Relaxed structures from a DFT study of these cases:
- interstitial Al in AuAl (P21/m)
- Al on Au's site paired with interstitial Au in AuAl (P21/m)
- Al on Au's site in AuAl (P21/m)
- Au vacancy in AuAl (P21/m)
- Al vacancy in AuAl (P21/m)
- Au on Al's site in AuAl (P21/m)

They can include metastable forms and reference structures, such as a clean host or a free molecule. Learned potentials proposed many of the starting structures, and made any amorphous part.

A periodic cell (Al49Au47), relaxed in r2SCAN:
96
Lattice="12.6613 0 0.0009 0.4934 0 -12.6877 6.084 10.2602 6.3443" pbc="T T T"
Al 7.241 0.882 -11.555
Al 13.562 0.904 -11.518
Al 10.225 2.565 -10.639
Al 3.941 2.564 -10.531
Au 5.517 0.811 -9.525
Au 11.836 0.873 -9.508
Au 7.864 2.566 -9.495
Au 14.226 2.563 -9.504
Au 5.516 4.318 -9.523
Au 11.837 4.256 -9.507
Al 3.14 0.831 -8.375
Al 9.469 0.859 -8.382
Al 3.138 4.298 -8.377
Al 9.47 4.271 -8.38
Al 6.133 2.563 -7.49
Al 12.471 2.564 -7.457
Al 6.133 6.004 -7.452
Al 12.457 5.988 -7.468
Au 2.223 2.565 -6.474
Au 8.559 2.563 -6.479
Au 14.871 6.002 -6.46
Au 14.843 9.43 -6.455
Au 8.538 9.512 -6.463
Au 8.552 5.998 -6.447
Au 10.954 0.842 -6.214
Au 4.617 0.866 -6.23
Au 4.618 4.262 -6.233
Au 10.953 4.286 -6.213
Au 10.921 7.704 -6.224
Au 17.291 7.758 -6.231
Al 7.045 0.855 -5.236
Al 13.385 0.886 -5.187
Al 13.385 4.243 -5.185
Al 7.045 4.274 -5.238
Al 7.054 7.734 -5.213
Al 13.333 7.722 -5.23
Al 16.367 6.034 -4.35
Al 3.664 2.565 -4.295
Al 10.014 2.565 -4.309
Al 10.028 5.975 -4.278
Al 9.982 9.415 -4.303
Al 16.329 9.408 -4.27
Au 5.302 0.831 -3.253
Au 5.302 4.299 -3.253
Au 11.634 0.884 -3.19
Au 7.652 2.567 -3.177
Au 11.634 4.245 -3.189
Au 13.962 6.025 -3.2
Au 5.277 7.699 -3.184
Au 11.591 7.723 -3.194
Au 7.653 5.983 -3.143
Au 7.628 9.392 -3.138
Au 13.974 9.4 -3.145
Au 14.048 2.563 -2.936
Al 2.991 0.708 -2.155
Al 2.99 4.42 -2.156
Al 9.247 0.865 -2.053
Al 9.249 4.265 -2.052
Al 9.231 7.688 -2.041
Al 15.562 7.685 -2.037
Al 5.895 2.565 -1.195
Al 12.235 5.947 -1.164
Al 12.13 2.563 -1.085
Al 5.839 5.925 -1.123
Al 5.879 9.4 -1.125
Al 12.216 9.387 -1.108
Al 2.104 2.565 -0.284
Au 8.286 2.565 -0.134
Au 14.621 5.874 -0.118
Au 8.266 5.961 -0.112
Au 8.294 9.384 -0.116
Au 14.636 9.394 -0.104
Au 10.661 0.818 0.147
Au 4.289 0.983 0.121
Au 4.289 4.146 0.121
Au 10.662 4.31 0.147
Au 10.714 7.631 0.111
Au 17.003 7.684 0.122
Al 6.747 4.248 1.132
Al 6.755 7.666 1.114
Al 13.139 7.656 1.13
Al 13.069 4.224 1.172
Al 16.067 5.976 2.042
Al 9.791 9.355 1.994
Al 9.752 5.98 2.073
Al 16.111 9.414 2.067
Au 7.385 9.366 3.142
Au 7.396 5.987 3.199
Au 13.713 6 3.206
Au 5.014 7.668 3.15
Au 11.361 7.689 3.159
Au 13.736 9.405 3.202
Al 8.985 7.704 4.305
Al 15.316 7.702 4.304
Al 5.657 9.441 5.179
Al 11.923 9.465 5.222

A periodic cell (Al49Au47), relaxed in r2SCAN:
96
Lattice="12.6613 0 0.0009 0.4934 0 -12.6877 6.084 10.2602 6.3443" pbc="T T T"
Al 7.287 0.871 -11.539
Al 13.618 0.868 -11.543
Al 3.851 2.564 -10.653
Al 10.242 2.565 -10.646
Au 5.496 0.865 -9.535
Au 11.841 0.857 -9.54
Au 7.879 2.565 -9.491
Au 14.196 2.564 -9.476
Au 5.496 4.264 -9.535
Au 11.841 4.272 -9.539
Al 9.476 0.844 -8.403
Al 3.129 0.87 -8.373
Al 3.129 4.259 -8.373
Al 9.477 4.285 -8.403
Al 6.11 2.565 -7.494
Al 12.452 2.565 -7.466
Al 6.114 5.972 -7.461
Al 12.443 6.015 -7.517
Au 8.54 2.564 -6.518
Au 14.885 6.042 -6.509
Au 8.547 9.41 -6.45
Au 14.86 9.406 -6.459
Au 2.175 2.565 -6.356
Au 8.536 5.987 -6.442
Au 10.93 0.835 -6.24
Au 4.589 0.882 -6.214
Au 4.589 4.247 -6.213
Au 10.93 4.294 -6.24
Au 10.935 7.697 -6.23
Au 17.282 7.723 -6.23
Al 0.681 0.752 -5.301
Al 13.342 4.377 -5.299
Al 7.03 0.877 -5.226
Al 7.03 4.252 -5.226
Al 7.025 7.698 -5.204
Al 13.351 7.697 -5.201
Al 9.945 2.565 -4.347
Al 10.05 5.951 -4.283
Al 16.316 5.971 -4.331
Al 10.008 9.405 -4.289
Al 16.319 9.38 -4.262
Al 3.7 2.564 -4.242
Au 5.313 0.821 -3.211
Au 11.656 0.986 -3.225
Au 11.656 4.143 -3.225
Au 5.312 4.308 -3.211
Au 7.667 5.975 -3.151
Au 5.253 7.653 -3.193
Au 11.622 7.69 -3.194
Au 7.638 9.39 -3.154
Au 7.647 2.565 -3.136
Al 13.838 2.564 -3.099
Au 13.971 5.879 -3.146
Au 13.955 9.402 -3.134
Al 9.258 7.674 -2.071
Al 3.015 0.83 -2.026
Al 9.272 0.861 -2.046
Al 3.014 4.299 -2.026
Al 9.272 4.268 -2.045
Al 15.525 7.662 -2.046
Al 12.223 5.964 -1.154
Al 5.865 9.374 -1.174
Al 5.895 2.564 -1.138
Al 5.877 5.961 -1.118
Al 12.198 9.417 -1.116
Al 12.08 2.565 -1.008
Au 1.915 2.564 -0.285
Au 8.308 9.347 -0.166
Au 8.318 2.564 -0.133
Au 8.282 5.984 -0.115
Au 14.631 5.978 -0.106
Au 14.62 9.403 -0.098
Au 10.705 7.666 0.113
Au 17.019 7.693 0.115
Au 10.677 0.78 0.163
Au 4.367 0.891 0.169
Au 4.367 4.238 0.169
Au 10.677 4.349 0.163
Al 6.793 4.258 1.148
Al 13.125 4.261 1.145
Al 6.774 7.693 1.143
Al 13.109 7.691 1.141
Al 9.739 9.419 2.012
Al 9.742 6.009 2.082
Al 16.092 5.984 2.055
Al 16.134 9.438 2.061
Au 5.045 7.699 3.15
Au 7.377 5.988 3.209
Au 13.722 6 3.19
Au 11.337 7.737 3.151
Au 13.752 9.414 3.193
Au 7.394 9.512 3.197
Al 8.947 7.728 4.297
Al 15.342 7.715 4.274
Al 5.645 9.425 5.189
Al 11.962 9.428 5.227

A periodic cell (Al47Au49), relaxed in r2SCAN:
96
Lattice="12.6613 0 0.0009 0.4934 0 -12.6877 6.084 10.2602 6.3443" pbc="T T T"
Al 7.207 0.972 -11.645
Al 0.965 0.819 -11.539
Al 3.901 2.565 -10.636
Al 10.302 2.565 -10.598
Au 5.507 0.841 -9.544
Au 11.851 0.84 -9.52
Au 7.885 2.565 -9.546
Au 14.202 2.566 -9.494
Au 5.507 4.289 -9.544
Au 11.851 4.29 -9.52
Al 3.131 0.86 -8.391
Al 9.468 0.858 -8.391
Al 3.131 4.271 -8.39
Al 9.468 4.273 -8.391
Al 6.137 2.565 -7.523
Al 12.474 2.566 -7.472
Al 6.128 5.987 -7.498
Al 12.449 6 -7.463
Au 8.545 2.565 -6.469
Au 8.549 5.985 -6.473
Au 14.866 5.997 -6.467
Au 8.493 9.328 -6.474
Au 2.213 2.564 -6.44
Au 14.848 9.461 -6.441
Au 4.61 0.869 -6.252
Au 4.609 4.261 -6.251
Au 10.949 0.865 -6.228
Au 10.949 4.266 -6.228
Au 10.948 7.726 -6.241
Au 17.255 7.686 -6.213
Al 7.023 0.847 -5.237
Al 13.363 0.852 -5.199
Al 7.022 4.283 -5.236
Al 13.363 4.279 -5.2
Al 7.005 7.662 -5.192
Al 13.357 7.71 -5.214
Al 3.717 2.565 -4.287
Al 10.046 2.565 -4.304
Al 10.019 5.984 -4.31
Al 16.314 5.989 -4.309
Al 9.962 9.348 -4.26
Al 16.346 9.394 -4.289
Au 5.27 0.799 -3.255
Au 5.27 4.33 -3.254
Au 11.615 0.854 -3.181
Au 7.691 2.565 -3.247
Au 11.615 4.277 -3.181
Au 7.659 5.97 -3.156
Au 5.264 7.67 -3.177
Au 11.611 7.685 -3.199
Au 13.967 9.423 -3.189
Au 14.011 2.565 -3.124
Au 13.984 5.951 -3.139
Au 7.628 9.385 -3.122
Al 15.546 7.711 -2.065
Al 2.97 0.863 -2.016
Al 9.239 0.885 -2.047
Al 9.24 4.245 -2.048
Al 2.97 4.268 -2.016
Al 9.231 7.662 -2.027
Al 5.865 5.89 -1.151
Al 12.212 9.402 -1.154
Au 5.86 2.563 -1.067
Al 12.207 2.565 -1.124
Al 12.207 6.03 -1.145
Al 5.872 9.391 -1.12
Au 1.948 2.565 -0.106
Au 8.491 2.566 -0.07
Au 8.27 5.929 -0.098
Au 14.578 6.062 -0.131
Au 8.289 9.396 -0.124
Au 14.633 9.405 -0.129
Au 10.739 0.796 0.119
Au 10.74 4.334 0.118
Au 10.677 7.704 0.131
Au 17.033 7.665 0.102
Au 4.224 0.723 0.254
Au 4.224 4.406 0.253
Al 6.713 4.157 1.044
Al 13.132 4.312 1.149
Al 6.78 7.681 1.129
Al 13.089 7.728 1.152
Al 9.736 9.401 2.034
Al 16.103 9.407 2.034
Al 9.768 5.996 2.054
Al 16.046 6.043 2.084
Au 5.034 7.706 3.143
Au 7.389 5.968 3.154
Au 13.712 6.006 3.222
Au 11.348 7.721 3.167
Au 7.407 9.44 3.206
Au 13.743 9.42 3.188
Al 8.969 7.679 4.279
Al 15.315 7.728 4.316
Al 5.629 9.361 5.198
Al 11.95 9.499 5.194

A periodic cell (Al47Au49), relaxed in r2SCAN:
96
Lattice="12.6613 0 0.0009 0.4934 0 -12.6877 6.084 10.2602 6.3443" pbc="T T T"
Al 13.597 0.844 -11.563
Al 7.272 0.85 -11.546
Al 3.926 2.566 -10.695
Al 10.249 2.566 -10.628
Au 5.515 0.873 -9.545
Au 11.842 0.857 -9.537
Au 7.89 2.566 -9.474
Au 14.209 2.566 -9.545
Au 5.514 4.26 -9.545
Au 11.842 4.274 -9.537
Al 3.147 0.868 -8.419
Al 9.479 0.858 -8.376
Al 3.147 4.265 -8.419
Al 9.479 4.274 -8.376
Al 6.125 2.566 -7.459
Al 12.414 2.566 -7.498
Al 6.143 6.012 -7.489
Al 12.46 5.979 -7.488
Au 2.15 2.566 -6.574
Au 14.87 5.941 -6.467
Au 8.536 5.974 -6.46
Au 8.546 9.429 -6.5
Au 8.534 2.566 -6.426
Au 14.875 9.379 -6.441
Au 4.647 0.812 -6.283
Au 4.647 4.319 -6.282
Au 10.937 0.844 -6.208
Au 10.937 4.288 -6.208
Au 10.934 7.672 -6.216
Au 17.271 7.675 -6.188
Al 6.997 0.847 -5.173
Al 13.36 0.909 -5.193
Al 13.36 4.222 -5.192
Al 6.997 4.283 -5.172
Al 7.044 7.716 -5.22
Al 13.374 7.65 -5.196
Al 10.014 2.565 -4.271
Al 16.347 5.89 -4.301
Al 9.988 6.035 -4.295
Al 10.008 9.426 -4.328
Al 16.334 9.396 -4.276
Au 3.639 2.562 -4.219
Au 11.543 0.784 -3.196
Au 11.542 4.346 -3.195
Au 5.258 7.673 -3.208
Au 11.615 7.719 -3.204
Au 7.638 9.411 -3.162
Au 7.654 2.565 -3.135
Au 13.747 2.565 -3.076
Au 13.978 5.947 -3.139
Au 7.683 6.076 -3.14
Au 13.977 9.406 -3.146
Au 5.395 0.739 -3.047
Au 5.395 4.39 -3.049
Al 2.923 0.963 -2.141
Al 2.923 4.167 -2.142
Al 15.565 7.678 -2.05
Al 9.208 0.824 -2.033
Al 9.207 4.308 -2.034
Al 9.271 7.75 -2.025
Al 5.924 2.566 -1.124
Al 12.135 2.565 -1.092
Al 12.194 6.009 -1.136
Al 5.902 6.051 -1.095
Al 5.882 9.412 -1.145
Al 12.226 9.379 -1.145
Au 1.946 2.565 -0.153
Au 14.629 5.962 -0.156
Au 8.306 2.566 -0.094
Au 8.297 6.011 -0.099
Au 14.62 9.417 -0.116
Au 8.293 9.45 -0.125
Au 10.677 0.829 0.135
Au 4.365 0.856 0.064
Au 4.364 4.276 0.064
Au 10.677 4.302 0.134
Au 17.018 7.718 0.128
Au 10.693 7.717 0.156
Al 6.778 4.282 1.142
Al 13.103 4.287 1.124
Al 6.796 7.741 1.146
Al 13.127 7.675 1.124
Al 16.091 5.966 2.015
Al 16.071 9.356 2.049
Al 9.769 9.503 2.042
Al 9.757 5.996 2.067
Au 5.037 7.673 3.139
Au 11.341 7.72 3.136
Au 7.399 5.987 3.196
Au 13.721 5.982 3.181
Au 13.767 9.316 3.205
Au 7.401 9.442 3.204
Al 15.355 7.64 4.319
Al 8.988 7.713 4.293
Al 5.617 9.382 5.208
Al 11.987 9.339 5.25

A periodic cell (Al49Au48), relaxed in r2SCAN:
97
Lattice="12.6613 0 0.0009 0.4934 0 -12.6877 6.084 10.2602 6.3443" pbc="T T T"
Al 7.281 0.82 -11.561
Al 13.608 0.844 -11.541
Al 3.934 2.566 -10.633
Al 10.289 2.565 -10.613
Au 5.524 0.807 -9.575
Au 5.524 4.324 -9.576
Au 11.85 0.834 -9.526
Au 7.911 2.564 -9.525
Au 14.217 2.566 -9.496
Au 11.85 4.297 -9.528
Al 3.157 0.85 -8.42
Al 9.468 0.881 -8.373
Al 9.468 4.25 -8.375
Al 3.156 4.282 -8.419
Al 6.076 2.568 -7.707
Al 12.438 2.565 -7.498
Al 6.135 6.065 -7.538
Al 12.434 5.955 -7.448
Au 8.637 6.133 -6.642
Au 2.215 2.564 -6.511
Au 14.863 5.965 -6.456
Au 8.548 9.414 -6.487
Au 14.881 9.388 -6.475
Au 4.62 0.78 -6.27
Au 8.413 2.571 -6.336
Au 4.617 4.352 -6.27
Au 10.897 0.904 -6.192
Au 10.899 4.228 -6.193
Au 10.969 7.724 -6.233
Au 17.281 7.714 -6.204
Al 7.198 0.344 -5.188
Al 13.341 0.901 -5.206
Al 13.342 4.232 -5.208
Al 7.19 4.794 -5.188
Al 13.363 7.684 -5.216
Al 7.042 7.753 -5.207
Al 6.039 2.567 -5.078
Al 3.471 2.566 -4.26
Al 9.952 6.002 -4.332
Al 16.331 6.001 -4.298
Al 9.979 9.373 -4.297
Al 16.324 9.421 -4.304
Al 9.999 2.565 -4.236
Au 11.58 0.81 -3.197
Au 5.253 0.852 -3.203
Au 5.254 4.278 -3.201
Au 11.58 4.321 -3.198
Au 13.963 5.961 -3.173
Au 5.274 7.73 -3.2
Au 11.598 7.662 -3.213
Au 13.978 9.388 -3.179
Au 13.903 2.567 -3.073
Au 7.637 9.396 -3.121
Au 7.663 2.562 -3.021
Au 7.638 6.058 -3.046
Al 15.602 7.632 -2.122
Al 9.248 0.824 -2.024
Al 2.904 0.85 -2.024
Al 2.905 4.281 -2.021
Al 9.246 4.306 -2.026
Al 9.275 7.736 -2.018
Al 12.219 9.325 -1.192
Al 5.862 2.567 -1.059
Al 12.186 2.565 -1.106
Al 5.866 5.966 -1.123
Al 12.211 5.971 -1.133
Al 18.518 9.438 -1.103
Au 14.72 9.255 -0.297
Au 1.963 2.563 -0.098
Au 8.296 2.568 -0.054
Au 8.304 5.999 -0.132
Au 14.631 5.984 -0.143
Au 8.286 9.432 -0.112
Au 10.691 0.859 0.141
Au 10.692 4.273 0.139
Au 10.702 7.679 0.141
Au 17.055 7.668 0.11
Au 4.352 0.837 0.154
Au 4.349 4.295 0.155
Al 6.785 4.312 1.128
Al 13.116 4.287 1.143
Al 13.124 7.641 1.14
Al 6.788 7.708 1.125
Al 9.747 5.972 2.039
Al 16.063 6.018 2.047
Al 9.754 9.389 2.045
Al 16.037 9.391 2.013
Au 5.021 7.729 3.129
Au 11.358 7.662 3.146
Au 7.401 6.005 3.164
Au 13.721 5.994 3.223
Au 7.386 9.428 3.169
Au 13.722 9.335 3.298
Al 9.025 7.76 4.223
Al 15.359 7.655 4.323
Al 5.635 9.423 5.21
Al 11.95 9.425 5.222

A periodic cell (Al49Au48), relaxed in r2SCAN:
97
Lattice="12.6613 0 0.0009 0.4934 0 -12.6877 6.084 10.2602 6.3443" pbc="T T T"
Al 7.287 0.867 -11.602
Al 13.625 0.863 -11.573
Al 3.885 2.512 -10.697
Al 10.241 2.602 -10.647
Au 5.432 4.273 -9.765
Au 5.51 0.803 -9.694
Au 7.883 2.59 -9.566
Au 11.839 0.89 -9.524
Au 14.221 2.495 -9.487
Au 11.866 4.273 -9.51
Al 3.151 4.273 -8.541
Al 9.488 0.89 -8.424
Al 9.48 4.273 -8.359
Al 3.249 0.874 -8.35
Al 6.231 1.88 -7.555
Al 6.232 6.667 -7.554
Al 12.509 2.606 -7.455
Al 12.509 5.941 -7.455
Au 6.673 4.274 -7.281
Au 2.343 2.692 -6.5
Au 15.004 5.855 -6.499
Au 8.519 9.346 -6.496
Au 14.877 9.416 -6.455
Au 8.619 2.388 -6.397
Au 8.619 6.158 -6.397
Au 11.004 0.864 -6.238
Au 10.933 4.273 -6.205
Au 11.004 7.683 -6.238
Au 4.562 0.753 -6.082
Al 4.497 4.273 -6.061
Au 17.224 7.794 -6.08
Al 13.43 0.925 -5.241
Al 13.37 4.274 -5.157
Al 13.43 7.621 -5.241
Al 7.002 0.766 -5.082
Al 7.003 7.78 -5.082
Al 7.364 4.273 -4.906
Al 10.023 2.565 -4.251
Al 10.023 5.981 -4.25
Al 9.956 9.374 -4.342
Al 3.593 2.411 -4.21
Al 16.254 6.136 -4.21
Al 16.295 9.46 -4.24
Au 5.193 4.273 -3.421
Au 11.6 0.815 -3.245
Au 11.598 4.273 -3.156
Au 11.599 7.732 -3.245
Au 13.956 9.415 -3.153
Au 5.254 0.78 -3.115
Au 7.619 2.49 -3.094
Au 13.928 2.53 -3.108
Au 13.928 6.016 -3.108
Au 7.619 6.057 -3.094
Au 5.254 7.766 -3.115
Au 7.654 9.492 -3.12
Al 2.891 4.273 -2.103
Al 2.852 0.815 -1.995
Al 9.27 0.79 -2.043
Al 9.216 4.273 -2.043
Al 15.513 7.732 -1.994
Al 9.27 7.757 -2.043
Al 5.848 2.558 -1.17
Al 5.848 5.989 -1.17
Al 12.187 2.556 -1.113
Al 12.187 5.99 -1.113
Al 12.171 9.29 -1.144
Al 5.911 9.443 -1.115
Au 8.301 2.54 -0.169
Au 8.301 6.006 -0.169
Au 14.603 9.46 -0.152
Au 1.955 2.613 -0.144
Au 14.616 5.934 -0.143
Au 8.3 9.391 -0.112
Au 4.364 4.273 0.019
Au 4.353 0.821 0.092
Au 10.687 4.273 0.129
Au 17.015 7.725 0.094
Au 10.681 0.875 0.171
Au 10.681 7.671 0.171
Al 6.792 4.273 1.036
Al 6.793 7.679 1.086
Al 13.131 7.684 1.114
Al 13.101 4.273 1.176
Al 9.748 5.944 2.041
Al 16.053 6.034 1.992
Al 16.04 9.432 2.003
Al 9.718 9.347 2.103
Au 5.017 7.743 2.994
Au 7.39 5.957 3.122
Au 13.728 6.051 3.2
Au 11.346 7.657 3.163
Au 13.738 9.315 3.224
Au 7.378 9.392 3.191
Al 8.995 7.656 4.263
Al 15.417 7.672 4.339
Al 11.996 9.363 5.23
Al 18.255 9.517 5.201

A periodic cell (Al49Au48), relaxed in r2SCAN:
97
Lattice="12.6613 0 0.0009 0.4934 0 -12.6877 6.084 10.2602 6.3443" pbc="T T T"
Al 7.255 0.854 -11.556
Al 3.838 2.542 -10.639
Al 10.153 2.523 -10.639
Au 5.515 0.856 -9.554
Au 11.887 4.219 -9.607
Au 5.488 4.255 -9.567
Au 7.855 2.579 -9.478
Au 11.811 0.854 -9.424
Au 14.259 2.542 -9.281
Al 9.427 0.855 -8.36
Al 9.568 4.219 -8.432
Al 3.177 4.31 -8.364
Al 3.227 0.855 -8.325
Al 6.119 2.545 -7.471
Al 6.111 5.938 -7.529
Al 12.448 5.982 -7.475
Al 12.45 2.6 -7.385
Au 8.611 5.874 -6.622
Au 8.551 2.567 -6.469
Au 14.903 6.021 -6.462
Au 8.496 9.297 -6.496
Au 14.87 9.424 -6.501
Au 2.227 2.585 -6.386
Au 4.624 0.854 -6.167
Au 10.931 0.856 -6.21
Au 4.62 4.261 -6.209
Au 10.959 4.3 -6.189
Au 10.943 7.71 -6.227
Au 17.321 7.725 -6.202
Al 7.056 0.854 -5.181
Al 13.36 0.855 -5.217
Al 7.035 4.256 -5.222
Al 13.385 4.341 -5.204
Al 7.133 7.294 -5.224
Al 13.355 7.734 -5.231
Al 6.376 9.766 -5.094
Al 3.713 2.554 -4.263
Al 10.011 2.602 -4.304
Al 9.941 6.024 -4.329
Al 16.36 5.995 -4.301
Al 9.923 9.427 -4.293
Al 16.236 9.447 -4.295
Au 5.31 7.753 -3.264
Au 5.295 0.856 -3.167
Au 11.606 0.854 -3.249
Au 14.003 2.572 -3.198
Au 5.277 4.28 -3.19
Au 11.612 4.36 -3.246
Au 13.99 6.051 -3.185
Au 11.572 7.713 -3.223
Au 7.643 2.622 -3.145
Au 7.641 5.949 -3.078
Au 13.939 9.39 -3.134
Au 7.681 9.428 -2.937
Al 9.192 0.854 -2.157
Al 2.914 4.298 -2.082
Al 15.653 7.75 -2.088
Al 2.873 0.855 -1.99
Al 9.295 4.271 -2.029
Al 9.26 7.659 -2.019
Al 12.194 2.626 -1.362
Al 12.195 6.032 -1.183
Al 5.856 2.535 -1.129
Al 5.87 5.989 -1.133
Al 12.203 9.425 -1.129
Al 5.872 9.369 -1.04
Au 14.694 6.095 -0.276
Au 8.292 2.546 -0.157
Au 1.919 2.673 -0.154
Au 8.326 5.949 -0.12
Au 14.635 9.402 -0.126
Au 10.659 0.855 -0.041
Au 8.31 9.384 -0.04
Au 10.744 4.243 0.142
Au 4.365 4.262 0.115
Au 10.703 7.711 0.135
Au 4.293 0.854 0.17
Au 17.043 7.668 0.155
Al 6.778 4.236 1.112
Al 13.217 4.674 1.121
Al 6.808 7.628 1.139
Al 13.119 7.714 1.122
Al 12.462 2.201 1.25
Al 16.026 5.945 2.017
Al 9.782 5.974 2.041
Al 16.094 9.367 2.039
Al 9.798 9.415 2.082
Au 5.035 7.611 3.097
Au 7.426 9.398 3.146
Au 7.413 5.919 3.158
Au 11.361 7.687 3.154
Au 13.726 9.347 3.199
Au 13.726 6.021 3.267
Al 8.998 7.672 4.262
Al 15.379 7.699 4.315
Al 5.616 9.343 4.983
Al 11.941 9.434 5.215

A periodic cell (Al49Au48), relaxed in r2SCAN:
97
Lattice="12.6613 0 0.0009 0.4934 0 -12.6877 6.084 10.2602 6.3443" pbc="T T T"
Al 7.28 0.896 -11.528
Al 0.912 0.67 -11.316
Al 10.195 2.577 -10.655
Al 4.118 2.545 -10.428
Au 14.27 2.618 -9.703
Au 11.802 0.928 -9.486
Au 7.842 2.584 -9.488
Au 5.54 4.403 -9.5
Au 5.557 0.748 -9.45
Au 11.801 4.237 -9.436
Al 3.103 0.862 -8.385
Al 9.427 0.874 -8.387
Al 3.137 4.307 -8.392
Al 9.427 4.268 -8.36
Al 6.143 2.584 -7.484
Al 12.516 2.571 -7.498
Al 12.458 6.013 -7.484
Al 6.103 6.029 -7.431
Au 8.551 2.546 -6.468
Au 2.24 2.564 -6.503
Au 8.536 6.027 -6.488
Au 14.888 6.016 -6.493
Au 8.631 9.288 -6.412
Au 14.818 9.397 -6.437
Au 4.624 0.869 -6.255
Au 10.946 0.861 -6.262
Au 4.617 4.262 -6.241
Au 10.942 4.293 -6.247
Au 10.97 7.676 -6.234
Au 17.236 7.725 -6.117
Al 13.379 0.833 -5.285
Al 13.383 4.304 -5.291
Al 7.036 0.848 -5.218
Al 7.054 4.294 -5.242
Al 7.009 7.678 -5.161
Al 13.356 7.677 -5.201
Al 3.777 2.574 -4.334
Al 9.993 2.601 -4.315
Al 9.969 6.035 -4.327
Al 16.324 5.993 -4.322
Al 10.01 9.411 -4.271
Al 16.315 9.387 -4.204
Au 11.589 0.872 -3.324
Au 14.069 2.666 -3.336
Au 11.612 4.337 -3.34
Au 5.313 0.82 -3.228
Au 7.648 2.584 -3.184
Au 5.33 4.335 -3.241
Au 13.977 5.974 -3.157
Au 11.606 7.697 -3.198
Au 7.639 6.032 -3.141
Au 5.247 7.66 -3.127
Au 7.633 9.33 -3.078
Au 13.977 9.368 -3.114
Al 3.014 4.295 -2.162
Al 9.256 0.846 -2.069
Al 2.991 0.876 -2.105
Al 9.208 4.345 -2.067
Al 15.536 7.646 -2.004
Al 9.292 7.657 -2.019
Al 11.423 2.776 -1.349
Al 5.925 2.527 -1.192
Al 12.208 5.915 -1.19
Al 5.855 5.931 -1.089
Al 12.221 9.337 -1.065
Al 5.845 9.381 -1.134
Au 13.299 1.262 -1.015
Au 8.348 2.563 -0.19
Au 14.637 5.761 -0.188
Au 8.309 9.36 -0.161
Au 8.239 6.036 -0.09
Au 14.639 9.404 -0.101
Au 4.393 4.135 0.128
Au 16.983 7.665 0.13
Au 10.632 0.7 0.213
Au 4.311 0.976 0.167
Al 2.083 2.897 0.16
Au 10.729 7.617 0.157
Au 10.581 4.473 0.257
Al 6.811 4.252 1.14
Al 13.181 7.629 1.123
Al 6.752 7.72 1.13
Al 12.914 4.503 1.253
Al 16.029 5.965 2.014
Al 9.759 9.412 1.987
Al 16.09 9.379 2.045
Al 9.732 6.044 2.155
Au 5.017 7.645 3.104
Au 7.398 6.011 3.223
Au 13.709 6.053 3.245
Au 11.364 7.771 3.164
Au 7.407 9.414 3.151
Au 13.748 9.392 3.213
Al 9.007 7.738 4.281
Al 15.368 7.724 4.325
Al 5.603 9.17 5.142
Al 11.928 9.483 5.257

A periodic cell (Al48Au49), relaxed in r2SCAN:
97
Lattice="12.6613 0 0.0009 0.4934 0 -12.6877 6.084 10.2602 6.3443" pbc="T T T"
Al 7.228 0.726 -11.482
Al 0.972 0.841 -11.548
Al 3.904 2.562 -10.639
Al 10.315 2.556 -10.575
Au 5.497 0.836 -9.502
Au 11.857 0.799 -9.548
Au 7.894 2.516 -9.506
Au 14.201 2.554 -9.494
Au 5.499 4.274 -9.543
Au 11.864 4.273 -9.495
Al 9.502 0.814 -8.388
Al 3.127 0.853 -8.388
Al 3.123 4.273 -8.423
Al 9.463 4.273 -8.397
Al 6.127 2.54 -7.514
Al 12.457 2.535 -7.472
Al 6.128 6.007 -7.513
Al 12.456 6.01 -7.473
Au 2.208 2.583 -6.483
Au 8.559 2.555 -6.507
Au 8.559 5.989 -6.505
Au 14.869 5.964 -6.485
Au 8.531 9.376 -6.463
Au 14.867 9.414 -6.505
Au 4.612 4.273 -6.313
Au 4.594 0.845 -6.241
Au 10.938 0.855 -6.195
Au 10.954 4.273 -6.244
Au 10.938 7.689 -6.195
Au 17.256 7.701 -6.24
Al 7.023 0.858 -5.266
Al 7.036 4.272 -5.302
Al 7.023 7.688 -5.266
Al 13.374 0.855 -5.21
Al 13.365 4.274 -5.196
Al 13.374 7.689 -5.209
Al 3.628 2.526 -4.328
Al 10.028 2.573 -4.319
Al 10.028 5.972 -4.318
Al 16.285 6.023 -4.328
Al 16.285 9.417 -4.325
Al 9.971 9.344 -4.234
Au 5.184 4.277 -3.421
Au 5.258 0.817 -3.308
Au 7.668 2.494 -3.277
Au 7.668 6.051 -3.276
Au 5.259 7.727 -3.307
Au 11.612 0.88 -3.179
Au 11.622 4.272 -3.199
Au 11.612 7.667 -3.179
Au 13.979 2.544 -3.126
Au 13.978 6.002 -3.126
Au 7.639 9.384 -3.133
Au 13.971 9.359 -3.124
Al 2.945 4.274 -2.063
Al 9.27 4.272 -2.067
Al 2.96 0.857 -2.018
Al 9.259 0.888 -2.04
Al 9.259 7.658 -2.041
Al 15.62 7.689 -2.017
Al 5.791 2.065 -1.18
Au 6.813 4.272 -1.188
Al 5.787 6.475 -1.179
Al 12.204 2.587 -1.117
Al 12.203 5.957 -1.117
Al 12.217 9.397 -1.135
Al 18.519 9.443 -1.133
Au 8.29 9.392 -0.163
Au 1.962 2.564 -0.14
Au 14.622 5.983 -0.139
Au 14.614 9.429 -0.119
Au 8.361 2.347 0.048
Au 8.359 6.199 0.048
Au 10.745 0.824 0.127
Au 10.656 4.272 0.135
Au 10.744 7.72 0.126
Au 4.313 4.273 0.178
Au 4.277 0.741 0.271
Au 16.939 7.805 0.271
Al 13.103 4.273 1.143
Al 13.139 7.705 1.141
Al 6.735 7.821 1.206
Al 6.851 4.272 1.321
Al 16.071 5.985 2.048
Al 9.707 9.388 2.018
Al 9.821 5.99 2.112
Al 16.056 9.462 2.11
Au 11.363 7.747 3.14
Au 7.4 6.029 3.181
Au 13.707 5.992 3.192
Au 5.004 7.709 3.186
Au 7.393 9.449 3.221
Au 13.723 9.422 3.211
Al 9.008 7.73 4.3
Al 15.294 7.694 4.3
Al 5.64 9.409 5.208
Al 11.941 9.361 5.211
